Relaxed crystal structures

TiMn4Al3 (R-3m), relaxed in r2SCAN:
{"group": "R-3m", "cell": {"a": 4.321, "c": 21.109}, "sites": [["Ti", "3a", 0, 0, 0], ["Mn", "6c", 0, 0, 0.1254], ["Al", "6c", 0, 0, 0.2527], ["Mn", "6c", 0, 0, 0.3758], ["Al", "3b", 0, 0, 0.5]]}
